Relaxed point defects in Zr5O2N (C2/c)

Each is one defect in a periodic cell, named by the atoms that it adds and removes. Nearby atoms may have rearranged, and its site needn't be the most stable one. Unless it was free, the lattice is the bulk crystal's, which may come from another functional.

One interstitial N atom (N9O16Zr40), relaxed in r2SCAN with the lattice free:
65
Lattice="3.0065 5.6153 -7.8022 6.0073 -0.006 -15.6107 -7.9861 -0.0084 -7.7735" pbc="T T T"
Zr 0.78 3.788 -27.713
O 0.068 2.81 -25.806
Zr -1.209 4.676 -25.339
Zr 1.754 3.72 -24.539
Zr -0.707 1.819 -23.82
Zr 4.772 4.631 -23.825
N 3.527 2.804 -23.387
Zr -0.179 4.693 -22.235
O -1.406 2.788 -21.918
Zr -2.702 0.928 -21.444
Zr 2.792 3.741 -21.436
O 1.498 5.59 -20.952
Zr 0.262 1.883 -20.654
Zr 5.772 4.69 -20.674
Zr 3.274 0.978 -19.921
Zr -2.179 3.798 -19.902
N -3.448 0.015 -19.472
N 2.038 2.799 -19.491
Zr 0.779 4.623 -19.048
Zr 3.82 3.726 -18.352
Zr -1.677 0.921 -18.328
O 2.566 0.004 -18.007
O -2.945 2.795 -18.019
Zr 1.281 1.864 -17.544
Zr -4.216 4.674 -17.535
O 0.003 0.014 -17.052
O 5.5 2.831 -17.085
Zr 4.257 0.917 -16.771
Zr -1.253 3.724 -16.719
Zr -3.733 1.831 -16.024
Zr 1.801 4.628 -16.032
N -4.967 -0.003 -15.594
N 0.538 2.795 -15.552
N -4.963 5.605 -15.582
Zr -0.742 0.972 -15.158
Zr 4.782 3.787 -15.176
Zr 2.339 1.913 -14.43
Zr -3.185 4.694 -14.439
O 1.059 0.036 -14.092
O -4.437 2.794 -14.104
O 1.073 5.555 -14.091
Zr -5.71 0.935 -13.638
Zr -0.207 3.724 -13.586
O 4.105 2.797 -13.192
O -1.502 5.588 -13.162
Zr 2.773 4.671 -12.865
Zr -2.772 1.88 -12.842
N 1.545 2.769 -12.526
Zr 0.251 1.007 -12.108
N -6.468 -0.004 -11.684
N -1.069 2.798 -11.66
Zr 3.249 1.865 -11.332
Zr -2.251 4.639 -11.25
Zr 0.764 3.71 -10.56
Zr -4.687 0.911 -10.51
O -0.453 -0.003 -10.224
Zr -1.729 1.873 -9.721
O 2.472 2.817 -9.332
O -3.004 -0.006 -9.242
Zr 1.225 0.916 -8.946
Zr 1.777 3.787 -7.387
Zr -3.715 0.971 -7.339
Zr -0.698 1.893 -6.63
O 0.984 2.801 -5.39
Zr 0.278 1.833 -3.471
